Relaxed structures from a DFT study of COH adsorbed on Sc/Si-terminated ScSi(010) (axes c < a < b)

They can include metastable forms and reference structures, such as a clean host or a free molecule. Learned potentials proposed many of the starting structures, and made any amorphous part.

A slab (CHOSc32Si32), relaxed in rev-vdW-DF2 with the first 32 atoms held:
67
Lattice="10.8048 0 0 -0.896 10.7675 0 0 0 22.5" pbc="T T F"
Sc 0.619 0.673 6
Sc 6.022 0.673 6
Sc 3.096 3.365 6
Sc 8.499 3.365 6
Sc 0.171 6.057 6
Sc 5.574 6.057 6
Sc 2.648 8.749 6
Sc 8.051 8.749 6
Si 3.321 0.673 6.562
Si 8.723 0.673 6.562
Si 0.395 3.365 6.562
Si 5.798 3.365 6.562
Si 2.873 6.057 6.562
Si 8.275 6.057 6.562
Si -0.053 8.749 6.562
Si 5.35 8.749 6.562
Si 4.559 2.019 8.182
Si 9.961 2.019 8.182
Si 1.634 4.711 8.182
Si 7.036 4.711 8.182
Si 4.111 7.403 8.182
Si 9.514 7.403 8.182
Si 1.186 10.095 8.182
Si 6.588 10.095 8.182
Sc 1.858 2.019 8.744
Sc 7.26 2.019 8.744
Sc 4.335 4.711 8.744
Sc 9.738 4.711 8.744
Sc 1.41 7.403 8.744
Sc 6.812 7.403 8.744
Sc 3.887 10.095 8.744
Sc 9.289 10.095 8.744
Sc 9.958 1.971 10.947
Sc 1.651 4.695 10.914
Sc 6.985 4.703 10.946
Sc 4.159 7.41 10.947
Sc 9.496 7.419 10.903
Sc 1.189 10.146 10.946
Sc 4.543 2.034 10.957
Sc 6.606 10.078 10.958
Si 9.663 4.639 11.402
Si 1.475 7.483 11.402
Si 1.835 2.033 11.546
Si 7.253 2.01 11.496
Si 4.319 4.732 11.546
Si 3.896 10.103 11.496
Si 6.827 7.382 11.554
Si 9.312 10.082 11.554
Si 0.165 6.063 12.671
Si 0.622 0.684 13.225
Si 6.025 0.67 13.174
Si 3.097 3.364 13.173
Si 8.499 3.351 13.16
Si 5.563 6.054 13.225
Si 2.662 8.75 13.16
Si 8.065 8.736 13.195
Sc 3.327 0.668 13.601
Sc 8.721 0.674 13.604
Sc 5.804 3.359 13.601
Sc 5.348 8.75 13.604
Sc 0.386 3.557 13.678
Sc 2.68 6.05 13.678
Sc 8.471 6.043 13.681
Sc -0.023 8.554 13.681
C -0.097 6.304 14.479
O 1.004 5.291 15.188
H 0.889 5.395 16.149

A slab (CHOSc32Si32), relaxed in rev-vdW-DF2 with the first 32 atoms held:
67
Lattice="10.8048 0 0 -0.896 10.7675 0 0 0 22.5" pbc="T T F"
Sc 0.619 0.673 6
Sc 6.022 0.673 6
Sc 3.096 3.365 6
Sc 8.499 3.365 6
Sc 0.171 6.057 6
Sc 5.574 6.057 6
Sc 2.648 8.749 6
Sc 8.051 8.749 6
Si 3.321 0.673 6.562
Si 8.723 0.673 6.562
Si 0.395 3.365 6.562
Si 5.798 3.365 6.562
Si 2.873 6.057 6.562
Si 8.275 6.057 6.562
Si -0.053 8.749 6.562
Si 5.35 8.749 6.562
Si 4.559 2.019 8.182
Si 9.961 2.019 8.182
Si 1.634 4.711 8.182
Si 7.036 4.711 8.182
Si 4.111 7.403 8.182
Si 9.514 7.403 8.182
Si 1.186 10.095 8.182
Si 6.588 10.095 8.182
Sc 1.858 2.019 8.744
Sc 7.26 2.019 8.744
Sc 4.335 4.711 8.744
Sc 9.738 4.711 8.744
Sc 1.41 7.403 8.744
Sc 6.812 7.403 8.744
Sc 3.887 10.095 8.744
Sc 9.289 10.095 8.744
Sc 9.942 2.036 10.89
Sc 1.636 4.736 10.942
Sc 7.041 4.707 10.938
Sc 4.125 7.39 10.931
Sc 6.563 10.091 10.942
Sc 4.565 2.005 10.954
Sc 9.528 7.399 10.954
Sc 1.192 10.089 10.954
Si 7.251 2.008 11.521
Si 1.867 2.076 11.455
Si 4.333 4.694 11.499
Si 9.748 4.721 11.521
Si 1.408 7.399 11.508
Si 6.829 7.406 11.499
Si 3.891 10.096 11.508
Si 9.233 10.081 11.455
Si 0.614 0.678 12.868
Si 8.463 3.398 13.126
Si 2.734 8.67 13.075
Si 5.996 0.658 13.197
Si 3.105 3.331 13.166
Si 5.588 6.044 13.163
Si 0.184 6.083 13.197
Si 8.085 8.743 13.166
Sc 5.785 3.356 13.601
Sc 2.893 6.024 13.594
Sc 8.282 6.07 13.601
Sc 5.383 8.731 13.594
Sc 8.844 0.732 13.719
Sc 0.347 3.239 13.719
Sc 3.167 0.502 13.787
Sc 0.105 8.915 13.787
C -0.037 1.277 14.474
O 1.141 10.136 15.206
H 1.344 0.006 15.519

A slab (CHOSc32Si32), relaxed in rev-vdW-DF2 with the first 32 atoms held:
67
Lattice="10.8048 0 0 -0.896 10.7675 0 0 0 22.5" pbc="T T F"
Sc 0.619 0.673 6
Sc 6.022 0.673 6
Sc 3.096 3.365 6
Sc 8.499 3.365 6
Sc 0.171 6.057 6
Sc 5.574 6.057 6
Sc 2.648 8.749 6
Sc 8.051 8.749 6
Si 3.321 0.673 6.562
Si 8.723 0.673 6.562
Si 0.395 3.365 6.562
Si 5.798 3.365 6.562
Si 2.873 6.057 6.562
Si 8.275 6.057 6.562
Si -0.053 8.749 6.562
Si 5.35 8.749 6.562
Si 4.559 2.019 8.182
Si 9.961 2.019 8.182
Si 1.634 4.711 8.182
Si 7.036 4.711 8.182
Si 4.111 7.403 8.182
Si 9.514 7.403 8.182
Si 1.186 10.095 8.182
Si 6.588 10.095 8.182
Sc 1.858 2.019 8.744
Sc 7.26 2.019 8.744
Sc 4.335 4.711 8.744
Sc 9.738 4.711 8.744
Sc 1.41 7.403 8.744
Sc 6.812 7.403 8.744
Sc 3.887 10.095 8.744
Sc 9.289 10.095 8.744
Sc 9.976 2.011 10.923
Sc 9.516 7.41 10.926
Sc 1.178 10.098 10.924
Sc 6.597 10.084 10.925
Sc 4.554 2.04 10.969
Sc 1.661 4.699 10.985
Sc 7.022 4.718 10.966
Sc 4.128 7.383 10.983
Si 1.859 2.008 11.478
Si 7.276 2.011 11.504
Si 4.339 4.709 11.46
Si 9.742 4.711 11.482
Si 1.405 7.413 11.503
Si 6.827 7.405 11.484
Si 3.889 10.099 11.482
Si 9.291 10.093 11.482
Si 6.035 0.633 13.136
Si 0.626 0.675 13.133
Si 8.549 3.36 13.135
Si 8.053 8.745 13.137
Si 0.121 6.065 13.151
Si 2.64 8.81 13.151
Si 3.164 3.446 13.327
Si 5.503 5.994 13.293
Sc 3.321 0.733 13.571
Sc 8.744 0.658 13.567
Sc 0.444 3.365 13.576
Sc 8.225 6.055 13.568
Sc 2.787 6.151 13.643
Sc 5.357 8.713 13.577
Sc -0.062 8.761 13.575
Sc 5.863 3.315 13.689
C 4.31 4.732 14.341
O 4.954 4.155 15.548
H 5.436 4.884 15.991

A slab (CHOSc32Si32), relaxed in rev-vdW-DF2 with the first 32 atoms held:
67
Lattice="10.8048 0 0 -0.896 10.7675 0 0 0 22.5" pbc="T T F"
Sc 0.619 0.673 6
Sc 6.022 0.673 6
Sc 3.096 3.365 6
Sc 8.499 3.365 6
Sc 0.171 6.057 6
Sc 5.574 6.057 6
Sc 2.648 8.749 6
Sc 8.051 8.749 6
Si 3.321 0.673 6.562
Si 8.723 0.673 6.562
Si 0.395 3.365 6.562
Si 5.798 3.365 6.562
Si 2.873 6.057 6.562
Si 8.275 6.057 6.562
Si -0.053 8.749 6.562
Si 5.35 8.749 6.562
Si 4.559 2.019 8.182
Si 9.961 2.019 8.182
Si 1.634 4.711 8.182
Si 7.036 4.711 8.182
Si 4.111 7.403 8.182
Si 9.514 7.403 8.182
Si 1.186 10.095 8.182
Si 6.588 10.095 8.182
Sc 1.858 2.019 8.744
Sc 7.26 2.019 8.744
Sc 4.335 4.711 8.744
Sc 9.738 4.711 8.744
Sc 1.41 7.403 8.744
Sc 6.812 7.403 8.744
Sc 3.887 10.095 8.744
Sc 9.289 10.095 8.744
Sc 9.939 2.078 10.947
Sc 7.03 4.697 10.926
Sc 4.098 7.396 10.926
Sc 9.558 7.433 10.935
Sc 1.246 10.077 10.947
Sc 6.614 10.142 10.935
Sc 4.565 1.97 10.957
Sc 1.584 4.713 10.957
Si 4.283 4.654 11.367
Si 9.337 10.146 11.429
Si 1.85 2.011 11.472
Si 6.857 7.451 11.479
Si 7.246 2.04 11.569
Si 9.702 4.763 11.558
Si 1.432 7.391 11.569
Si 3.943 10.064 11.558
Si 5.515 5.993 12.847
Si 8.152 8.858 13.027
Si 0.634 0.689 13.14
Si 3.054 3.318 13.085
Si 6.048 0.63 13.232
Si 8.47 3.441 13.21
Si 0.126 6.079 13.232
Si 2.727 8.726 13.21
Sc 3.325 0.673 13.596
Sc 8.766 0.702 13.59
Sc 0.395 3.369 13.596
Sc -0.028 8.794 13.59
Sc 5.717 3.506 13.729
Sc 3.02 5.988 13.729
Sc 8.066 6.235 13.786
Sc 5.545 8.555 13.786
C 4.923 5.349 14.499
O 6.798 7.388 15.127
H 6.169 6.705 15.478
